Relaxed structures: Fm-3m PtIn2(111) on R32 Ni3S2(01-12)

5 cells of PtIn2(111) on 4 of Ni3S2(01-12), with [1-21] along [01-1-1]; the film is strained by +2.8% and +0.2% in the plane and −1.6% along its normal. The learned potential PET-MAD placed the film on the substrate, for up to three pairs of terminations. DFT then relaxed up to 6 Å on each side of the interface, with the rest of the substrate held and the rest of the film rigid, and the same atoms of each slab alone.

The interface (40 In, 60 Ni, 20 Pt and 40 S atoms), relaxed in r2SCAN+rVV10:
160
Lattice="-8.0427 0 0 -4.0214 -11.3188 0 0 0 40.32" pbc="T T F"
Ni -10.515 -9.166 6.724
Ni -6.493 -9.166 6.724
Ni -6.493 -3.506 6.724
Ni -2.472 -3.506 6.724
S -8.542 -8.463 6.914
S -4.521 -8.463 6.914
S -8.542 -2.804 6.914
S -4.521 -2.804 6.914
S -10.813 -11.252 7.157
S -6.792 -11.252 7.157
S -6.792 -5.592 7.157
S -2.77 -5.592 7.157
Ni -8.791 -6.419 7.695
Ni -4.769 -6.419 7.695
Ni -4.769 -0.759 7.695
Ni -0.748 -0.759 7.695
Ni -7.901 -9.893 8.545
Ni -3.879 -9.893 8.545
Ni -7.901 -4.234 8.545
Ni -3.879 -4.234 8.545
Ni -6.812 -6.393 9.212
Ni -2.791 -6.393 9.212
Ni -6.812 -0.734 9.212
Ni -2.791 -0.734 9.212
S -8.857 -5.673 9.918
S -4.836 -5.673 9.918
S -4.836 -0.014 9.918
S -0.815 -0.014 9.918
S -10.932 -8.498 9.992
S -6.911 -8.498 9.992
S -6.911 -2.839 9.992
S -2.89 -2.839 9.992
Ni -8.937 -9.222 10.667
Ni -4.915 -9.222 10.667
Ni -8.937 -3.562 10.667
Ni -4.915 -3.562 10.667
Ni -7.905 -7.046 11.37
Ni -3.884 -7.046 11.37
Ni -7.905 -1.386 11.37
Ni -3.884 -1.386 11.37
Ni -10.931 -9.211 12.111
Ni -6.91 -9.211 12.111
Ni -6.91 -3.552 12.111
Ni -2.888 -3.552 12.111
S -8.937 -8.489 12.791
S -4.915 -8.489 12.791
S -6.954 -5.659 12.83
S -2.933 -5.659 12.83
S -8.937 -2.83 12.791
S -4.915 -2.83 12.791
S -6.954 0 12.83
S -2.933 0 12.83
Ni -8.981 -6.381 13.51
Ni -4.96 -6.381 13.51
Ni -4.96 -0.722 13.51
Ni -0.938 -0.722 13.51
Ni -7.965 -9.875 14.239
Ni -3.943 -9.875 14.239
Ni -7.965 -4.215 14.239
Ni -3.943 -4.215 14.239
Ni -6.949 -6.379 14.957
Ni -2.935 -6.387 14.974
Ni -6.954 -0.709 14.961
Ni -2.935 -0.721 14.957
S -4.964 -11.309 15.642
S -8.979 -5.651 15.645
S -8.985 -11.31 15.651
S -11.037 -8.492 15.706
S -6.99 -8.483 15.696
S -4.953 -5.676 15.656
S -7 -2.814 15.668
S -2.989 -2.834 15.661
Ni -9.045 -3.54 16.345
Ni -9.037 -9.194 16.367
Ni -4.999 -9.223 16.398
Ni -5.017 -3.577 16.351
Ni -3.993 -7.056 17.128
Ni -7.99 -7.014 17.09
Ni -8.035 -1.362 17.088
Ni -3.987 -1.43 17.053
Ni -7.029 -9.239 17.831
Ni -7.03 -3.575 17.766
Ni -3.005 -3.581 17.83
Ni -11.005 -9.217 17.902
S -9.065 -8.306 18.449
S -1.031 -2.734 18.428
S -5.014 -8.52 18.536
S -5.056 -2.898 18.481
S -7.072 -5.649 18.625
S -3.163 -0.047 18.591
S -11.202 -11.314 18.655
S -3.124 -5.669 18.655
Ni -5.212 -0.836 19.035
Ni -9.132 -6.237 19.207
Ni -5.097 -6.484 19.288
Ni -1.152 -0.68 19.264
Ni -8.543 -9.962 19.634
Ni -8.206 -4.061 19.833
Ni -4.165 -4.228 19.953
Ni -4.046 -9.75 20.147
In -6.457 -9.733 21.113
In -10.405 -7.538 21.084
In -2.281 -2.845 21.079
In -6.297 -5.237 21.279
In -6.351 -0.657 21.3
Pt -4.984 -7.547 21.862
Pt -9.015 -5.251 21.896
Pt -0.976 -0.599 21.916
Pt -4.975 -2.905 22.004
Pt -9.072 -9.712 22.101
In -3.595 -5.241 22.806
In -7.685 -2.925 22.827
In -3.664 -9.711 22.925
In -7.67 -7.463 22.866
In -3.613 -0.672 22.894
In -5.031 -7.466 24.655
In -9.062 -5.212 24.664
In -5.043 -2.956 24.721
In -1.011 -0.695 24.691
In -9.066 -9.731 24.793
Pt -3.698 -9.737 25.609
Pt -7.677 -7.456 25.586
Pt -3.679 -5.21 25.558
Pt -7.704 -2.95 25.574
Pt -3.672 -0.68 25.599
In -6.337 -9.729 26.449
In -10.358 -7.465 26.449
In -6.337 -5.201 26.449
In -2.316 -2.938 26.449
In -6.337 -0.674 26.449
In -3.683 -9.729 28.322
In -7.704 -7.465 28.322
In -3.683 -5.201 28.322
In -7.704 -2.937 28.322
In -3.683 -0.674 28.322
Pt -6.349 -9.728 29.199
Pt -10.371 -7.465 29.199
Pt -6.349 -5.201 29.199
Pt -2.328 -2.937 29.199
Pt -6.349 -0.673 29.199
In -9.014 -9.727 30.065
In -4.993 -7.464 30.065
In -9.014 -5.2 30.065
In -4.993 -2.936 30.065
In -0.971 -0.672 30.065
In -6.36 -9.731 31.946
In -10.381 -7.467 31.946
In -6.36 -5.203 31.946
In -2.338 -2.94 31.946
In -6.36 -0.676 31.946
Pt -9.03 -9.732 32.806
Pt -5.009 -7.469 32.806
Pt -9.03 -5.205 32.806
Pt -5.009 -2.941 32.806
Pt -0.988 -0.677 32.806
In -3.658 -9.731 33.59
In -7.68 -7.467 33.59
In -3.658 -5.203 33.59
In -7.679 -2.939 33.59
In -3.658 -0.675 33.59

The strained slab of Fm-3m PtIn2(111) alone (40 In and 20 Pt atoms), relaxed in r2SCAN+rVV10:
60
Lattice="-8.0427 0 0 -4.0214 -11.3188 0 0 0 25.6" pbc="T T F"
In -6.419 -9.739 6.612
In -10.44 -7.476 6.612
In -6.419 -5.212 6.612
In -2.397 -2.948 6.612
In -6.419 -0.684 6.612
Pt -9.098 -9.739 7.4
Pt -5.077 -7.476 7.4
Pt -9.098 -5.212 7.4
Pt -5.077 -2.948 7.4
Pt -1.055 -0.684 7.4
In -3.717 -9.738 8.239
In -7.738 -7.474 8.239
In -3.717 -5.21 8.239
In -7.738 -2.946 8.239
In -3.717 -0.682 8.239
In -9.106 -9.751 10.137
In -5.085 -7.488 10.137
In -9.106 -5.224 10.137
In -5.085 -2.96 10.137
In -1.063 -0.696 10.137
Pt -3.718 -9.741 10.977
Pt -7.739 -7.477 10.977
Pt -3.718 -5.213 10.977
Pt -7.739 -2.95 10.977
Pt -3.718 -0.686 10.977
In -6.38 -9.737 11.857
In -10.401 -7.473 11.857
In -6.38 -5.21 11.857
In -2.359 -2.946 11.857
In -6.38 -0.682 11.857
In -3.726 -9.737 13.729
In -7.747 -7.473 13.729
In -3.726 -5.209 13.729
In -7.747 -2.946 13.729
In -3.726 -0.682 13.729
Pt -6.392 -9.736 14.606
Pt -10.414 -7.473 14.606
Pt -6.392 -5.209 14.606
Pt -2.371 -2.945 14.606
Pt -6.392 -0.681 14.606
In -9.057 -9.736 15.472
In -5.035 -7.472 15.472
In -9.057 -5.208 15.472
In -5.035 -2.944 15.472
In -1.014 -0.68 15.472
In -6.402 -9.739 17.353
In -10.424 -7.475 17.353
In -6.402 -5.212 17.353
In -2.381 -2.948 17.353
In -6.402 -0.684 17.353
Pt -9.073 -9.741 18.214
Pt -5.052 -7.477 18.214
Pt -9.073 -5.213 18.214
Pt -5.052 -2.949 18.214
Pt -1.03 -0.686 18.214
In -3.701 -9.739 18.998
In -7.722 -7.475 18.998
In -3.701 -5.211 18.998
In -7.722 -2.947 18.998
In -3.701 -0.684 18.998

The interface (40 In, 60 Ni, 20 Pt and 40 S atoms), relaxed in r2SCAN+rVV10:
160
Lattice="-8.0427 0 0 -4.0214 -11.3188 0 0 0 40.96" pbc="T T F"
S -11.008 -11.243 6.561
S -6.987 -11.243 6.561
S -6.987 -5.584 6.561
S -2.965 -5.584 6.561
Ni -9.002 -6.048 7.222
Ni -4.98 -6.048 7.222
Ni -4.98 -0.388 7.222
Ni -0.959 -0.388 7.222
Ni -7.711 -9.871 8.094
Ni -3.69 -9.871 8.094
Ni -7.711 -4.212 8.094
Ni -3.69 -4.212 8.094
Ni -6.91 -6.463 8.642
Ni -2.889 -6.463 8.642
Ni -6.91 -0.803 8.642
Ni -2.889 -0.803 8.642
S -10.902 -8.481 9.421
S -6.881 -8.481 9.421
S -8.919 -5.677 9.358
S -4.897 -5.677 9.358
S -6.881 -2.822 9.421
S -2.86 -2.822 9.421
S -4.897 -0.018 9.358
S -0.876 -0.018 9.358
Ni -8.927 -9.231 10.087
Ni -4.906 -9.231 10.087
Ni -8.927 -3.572 10.087
Ni -4.906 -3.572 10.087
Ni -7.934 -7.049 10.8
Ni -3.912 -7.049 10.8
Ni -7.934 -1.389 10.8
Ni -3.912 -1.389 10.8
Ni -10.926 -9.206 11.537
Ni -6.904 -9.206 11.537
Ni -6.904 -3.547 11.537
Ni -2.883 -3.547 11.537
S -8.937 -8.489 12.221
S -4.915 -8.489 12.221
S -8.937 -2.83 12.221
S -4.915 -2.83 12.221
S -6.954 -5.659 12.26
S -2.933 -5.659 12.26
S -6.954 0 12.26
S -2.933 0 12.26
Ni -8.981 -6.381 12.94
Ni -4.96 -6.381 12.94
Ni -4.96 -0.722 12.94
Ni -0.938 -0.722 12.94
Ni -7.965 -9.875 13.669
Ni -3.943 -9.875 13.669
Ni -7.965 -4.215 13.669
Ni -3.943 -4.215 13.669
Ni -6.948 -6.381 14.398
Ni -2.927 -6.381 14.398
Ni -6.949 -0.722 14.398
Ni -2.927 -0.722 14.398
S -11.027 -8.48 15.107
S -6.991 -8.497 15.086
S -8.975 -5.659 15.078
S -4.954 -5.659 15.078
S -6.996 -2.821 15.115
S -2.969 -2.825 15.112
S -4.954 0 15.078
S -0.933 0 15.078
Ni -9.037 -9.215 15.808
Ni -4.984 -9.212 15.78
Ni -8.999 -3.547 15.803
Ni -4.997 -3.539 15.827
Ni -8.003 -7.063 16.506
Ni -3.982 -7.042 16.551
Ni -8 -1.387 16.555
Ni -3.981 -1.363 16.562
Ni -6.956 -9.243 17.187
Ni -2.92 -3.527 17.224
Ni -11.059 -9.217 17.323
Ni -7.009 -3.544 17.314
S -7.004 -5.667 17.846
S -5.001 -8.483 17.901
S -9.083 -8.395 17.882
S -2.991 -5.639 17.939
S -5.034 -2.756 17.942
S -7.029 -0.001 17.937
S -8.984 -2.798 17.972
S -2.956 -0.007 17.982
Ni -9.044 -6.297 18.643
Ni -5.085 -0.686 18.74
Ni -5.137 -6.494 18.787
Ni -0.957 -0.764 18.84
Ni -8.168 -9.777 19.157
Ni -4.041 -4.141 19.22
Ni -4.364 -8.736 19.949
Ni -7.098 -5.633 20.041
Ni -8.557 -3.204 20.037
Ni -11.077 -11.118 20.137
Ni -3.071 -6.222 20.136
Ni -3.012 -0.365 20.169
S -5.124 -10.67 20.591
S -5.039 -5.26 20.648
S -9.127 -5.221 20.561
S -8.974 -10.956 20.739
In -6.911 -8.167 20.651
In -2.816 -2.771 21.096
In -10.636 -8.11 21.813
In -6.923 -1.719 21.861
Pt -3.958 -10.43 22.64
Pt -8.695 -3.483 22.731
Pt -4.267 -1.144 22.663
Pt -4.218 -5.929 22.822
In -6.965 -5.561 22.789
Pt -8.159 -7.946 23.033
In -5.497 -8.331 23.636
In -1.659 -1.081 23.614
In -9.465 -10.242 23.72
In -5.033 -3.458 23.724
In -9.782 -5.786 23.785
In -4.078 -10.343 25.44
In -8.166 -3.461 25.425
In -4.152 -1.189 25.51
In -4.186 -5.848 25.579
In -8.153 -8.019 25.692
Pt -5.485 -8.109 26.406
Pt -5.505 -3.514 26.396
Pt -1.486 -1.234 26.383
Pt -9.53 -10.303 26.452
Pt -9.52 -5.75 26.473
In -6.865 -10.312 27.281
In -10.886 -8.048 27.281
In -6.865 -5.784 27.281
In -2.844 -3.52 27.281
In -6.865 -1.257 27.281
In -9.519 -10.312 29.154
In -5.498 -8.048 29.154
In -9.519 -5.784 29.154
In -5.498 -3.521 29.154
In -1.477 -1.257 29.154
Pt -6.853 -10.312 30.031
Pt -10.874 -8.049 30.031
Pt -6.853 -5.785 30.031
Pt -2.831 -3.521 30.031
Pt -6.853 -1.257 30.031
In -4.188 -10.313 30.897
In -8.21 -8.05 30.897
In -4.188 -5.786 30.897
In -8.21 -3.522 30.897
In -4.188 -1.258 30.897
In -6.842 -10.31 32.777
In -10.864 -8.046 32.777
In -6.842 -5.782 32.777
In -2.821 -3.518 32.777
In -6.842 -1.255 32.777
Pt -4.172 -10.308 33.638
Pt -8.193 -8.044 33.638
Pt -4.172 -5.781 33.638
Pt -8.193 -3.517 33.638
Pt -4.172 -1.253 33.638
In -9.544 -10.31 34.422
In -5.523 -8.046 34.422
In -9.544 -5.782 34.422
In -5.523 -3.519 34.422
In -1.501 -1.255 34.422

The interface (40 In, 60 Ni, 20 Pt and 40 S atoms), relaxed in r2SCAN+rVV10:
160
Lattice="-8.0427 0 0 -4.0214 -11.3188 0 0 0 40.96" pbc="T T F"
Ni -7.306 -7.123 6.816
Ni -3.285 -7.123 6.816
Ni -7.306 -1.464 6.816
Ni -3.285 -1.464 6.816
Ni -10.597 -9.241 7.47
Ni -6.576 -9.241 7.47
Ni -6.576 -3.582 7.47
Ni -2.554 -3.582 7.47
S -8.638 -8.492 7.669
S -4.617 -8.492 7.669
S -8.638 -2.833 7.669
S -4.617 -2.833 7.669
S -10.767 -11.243 8.04
S -6.745 -11.243 8.04
S -6.745 -5.583 8.04
S -2.724 -5.583 8.04
Ni -8.818 -6.41 8.62
Ni -4.797 -6.41 8.62
Ni -4.797 -0.75 8.62
Ni -0.776 -0.75 8.62
Ni -7.906 -9.869 9.378
Ni -3.885 -9.869 9.378
Ni -7.906 -4.209 9.378
Ni -3.885 -4.209 9.378
Ni -6.825 -6.384 10.095
Ni -2.803 -6.384 10.095
Ni -6.825 -0.724 10.095
Ni -2.803 -0.724 10.095
S -10.939 -8.495 10.826
S -6.918 -8.495 10.826
S -8.863 -5.66 10.776
S -4.842 -5.66 10.776
S -6.918 -2.835 10.826
S -2.897 -2.835 10.826
S -4.842 0 10.776
S -0.821 0 10.776
Ni -8.941 -9.212 11.507
Ni -4.92 -9.212 11.507
Ni -8.941 -3.553 11.507
Ni -4.92 -3.553 11.507
Ni -7.926 -7.045 12.228
Ni -3.904 -7.045 12.228
Ni -7.926 -1.385 12.228
Ni -3.904 -1.385 12.228
Ni -10.931 -9.211 12.957
Ni -6.91 -9.211 12.957
Ni -6.91 -3.552 12.957
Ni -2.888 -3.552 12.957
S -8.937 -8.489 13.636
S -4.915 -8.489 13.636
S -8.937 -2.83 13.636
S -4.915 -2.83 13.636
S -6.954 -5.659 13.676
S -2.933 -5.659 13.676
S -6.954 0 13.676
S -2.933 0 13.676
Ni -8.981 -6.381 14.355
Ni -4.96 -6.381 14.355
Ni -4.96 -0.722 14.355
Ni -0.938 -0.722 14.355
Ni -7.968 -9.88 15.091
Ni -3.941 -9.875 15.089
Ni -7.969 -4.217 15.091
Ni -3.947 -4.216 15.095
Ni -6.944 -6.383 15.797
Ni -2.932 -6.387 15.81
Ni -6.95 -0.725 15.803
Ni -2.931 -0.73 15.809
S -8.987 -11.317 16.482
S -4.955 -11.314 16.48
S -11.015 -8.489 16.547
S -6.984 -8.496 16.52
S -8.984 -5.657 16.476
S -4.955 -5.655 16.489
S -6.994 -2.835 16.533
S -2.98 -2.836 16.55
Ni -9.043 -9.223 17.242
Ni -4.984 -9.216 17.232
Ni -9.04 -3.558 17.236
Ni -5.001 -3.564 17.248
Ni -7.993 -7.053 17.891
Ni -3.978 -7.05 17.937
Ni -7.993 -1.386 17.914
Ni -3.998 -1.392 17.921
Ni -6.997 -9.225 18.675
Ni -7.005 -3.55 18.719
Ni -11.035 -9.189 18.844
Ni -3.006 -3.557 18.81
S -8.955 -8.414 19.317
S -5.003 -8.441 19.341
S -7.064 -5.657 19.335
S -8.99 -2.796 19.32
S -4.996 -2.722 19.34
S -3.022 -0.002 19.346
S -11.157 -11.303 19.413
S -3.097 -5.669 19.456
Ni -9.12 -6.319 19.987
Ni -5.117 -0.533 19.997
Ni -5.095 -6.399 20.064
Ni -1.054 -0.749 20.055
In -10.78 -8.357 21.602
In -2.791 -3.791 21.635
In -6.838 -1.565 21.745
In -6.755 -10.562 21.804
In -6.869 -6.043 21.921
Pt -9.411 -10.638 22.467
Pt -5.394 -8.277 22.499
Pt -9.491 -6.059 22.554
Pt -5.466 -3.799 22.611
Pt -1.41 -1.528 22.571
In -4.037 -10.553 23.372
In -8.134 -8.348 23.381
In -4.056 -6.048 23.376
In -8.162 -3.783 23.417
In -4.062 -1.564 23.383
In -9.49 -10.608 25.228
In -5.47 -8.34 25.232
In -9.502 -6.084 25.28
In -5.476 -3.811 25.308
In -1.45 -1.544 25.286
Pt -4.11 -10.589 26.108
Pt -8.129 -8.338 26.105
Pt -4.123 -6.074 26.123
Pt -8.135 -3.809 26.129
Pt -4.116 -1.54 26.115
In -6.773 -10.594 26.985
In -10.794 -8.33 26.985
In -6.773 -6.066 26.985
In -2.751 -3.802 26.985
In -6.773 -1.539 26.985
In -4.118 -10.593 28.857
In -8.14 -8.33 28.857
In -4.118 -6.066 28.857
In -8.14 -3.802 28.857
In -4.118 -1.538 28.857
Pt -6.785 -10.593 29.734
Pt -10.806 -8.329 29.734
Pt -6.785 -6.066 29.734
Pt -2.764 -3.802 29.734
Pt -6.785 -1.538 29.734
In -9.449 -10.592 30.6
In -5.428 -8.328 30.6
In -9.449 -6.065 30.6
In -5.428 -3.801 30.6
In -1.407 -1.537 30.6
In -6.795 -10.596 32.481
In -10.816 -8.332 32.481
In -6.795 -6.068 32.481
In -2.774 -3.804 32.481
In -6.795 -1.541 32.481
Pt -9.466 -10.597 33.342
Pt -5.444 -8.334 33.342
Pt -9.466 -6.07 33.342
Pt -5.444 -3.806 33.342
Pt -1.423 -1.542 33.342
In -4.093 -10.595 34.126
In -8.115 -8.332 34.126
In -4.093 -6.068 34.126
In -8.115 -3.804 34.126
In -4.093 -1.54 34.126
